Relaxed structures: Tm on ZnS(001)

The contact is strained to fit the semiconductor's face, in one or more orientations, and the learned potential PET-MAD chose the terminations. DFT then relaxed each cell, with the semiconductor's middle held.

A periodic cell with two interfaces (S38Tm29Zn31), relaxed in r2SCAN:
98
Lattice="3.8099 3.8099 0 -7.6198 7.6198 0 0.5036 -0.1589 37.9105" pbc="T T T"
S 0 1.905 0.673
S -3.81 5.715 0.673
S 0 5.715 0.673
S -3.81 9.525 0.673
Zn 1.905 1.905 2.021
Zn -1.905 5.715 2.021
Zn 1.905 5.715 2.021
Zn -1.905 9.525 2.021
S -1.905 3.81 3.368
S 1.905 3.81 3.368
S -5.715 7.62 3.368
S -1.905 7.62 3.368
Zn 0 3.81 4.715
Zn 3.81 3.81 4.715
Zn -3.81 7.62 4.715
Zn 0 7.62 4.715
S 0.085 1.903 6.049
S -3.931 5.714 6.034
S -0.006 5.712 6.103
S -3.766 9.528 6.128
Zn -2.084 5.658 7.326
Zn -1.773 1.966 7.354
Zn 1.95 1.894 7.484
Zn -1.891 9.5 7.601
S -1.974 3.826 8.771
S 1.864 3.872 8.779
S -1.871 7.446 8.824
S -5.59 7.678 8.94
Tm -0.067 5.557 9.74
Tm -0.033 0.207 10.673
Tm -3.528 7.613 11.017
S -1.867 2.037 11.497
S -5.268 5.637 11.535
S -1.584 5.926 12.099
Tm -3.395 3.955 12.624
Zn 2.098 2.054 12.665
Tm 2.746 4.948 13.794
S -3.846 8.073 13.759
Tm -6.107 6.541 13.884
Zn -0.384 4.523 14.212
Zn 1.087 2.657 15.009
S -4.337 4.799 15.006
Tm -2.219 6.51 15.119
Tm -2.482 3.041 15.81
Tm -4.547 8.812 16.279
Tm -0.037 4.393 17.011
Tm -0.138 0.6 17.105
Tm -4.723 5.178 17.78
Tm -2.004 2.495 19.093
Tm 1.417 2.851 19.17
Tm -3.879 8.155 19.548
Tm -1.496 5.805 20.061
Tm 0.202 0.26 20.834
Tm -4.764 5.251 21.459
Tm -2.322 2.836 22.235
Tm 0.709 3.605 22.2
Tm -4.536 8.817 22.89
S -6.361 6.834 23.087
Tm -1.792 6.094 23.683
S -3.823 4.309 23.868
Tm -0.437 0.851 24.419
Zn 0.151 3.905 24.912
S -3.464 7.769 25.187
Tm -5.367 5.87 25.3
Tm -2.642 3.106 25.937
Tm -5.244 9.503 26.599
S -7 7.47 26.816
Zn 0.389 4.362 27.264
S -4.031 4.779 27.453
Tm -1.757 6.25 28.363
S -3.782 8.323 28.538
Tm -0.895 1.636 28.625
Tm -5.44 6.197 29.209
Zn 1.81 1.608 29.671
S -1.367 3.811 30.299
S 2.515 3.659 30.583
S -1.256 7.638 30.566
Zn -3.04 6.031 30.877
Zn -4.428 7.878 31.711
Zn -3.182 3.545 31.835
Zn 0.467 3.674 31.792
Zn -6.928 7.54 31.795
S 0.504 1.746 33.196
S -3.306 5.556 33.196
S 0.504 5.556 33.196
S -3.306 9.366 33.196
Zn -1.401 1.746 34.543
Zn -5.211 5.556 34.543
Zn -1.401 5.556 34.543
Zn -5.211 9.366 34.543
S -1.401 3.651 35.89
S 2.408 3.651 35.89
S -5.211 7.461 35.89
S -1.401 7.461 35.89
Zn -3.306 3.651 37.237
Zn 0.504 3.651 37.237
Zn -7.116 7.461 37.237
Zn -3.306 7.461 37.237
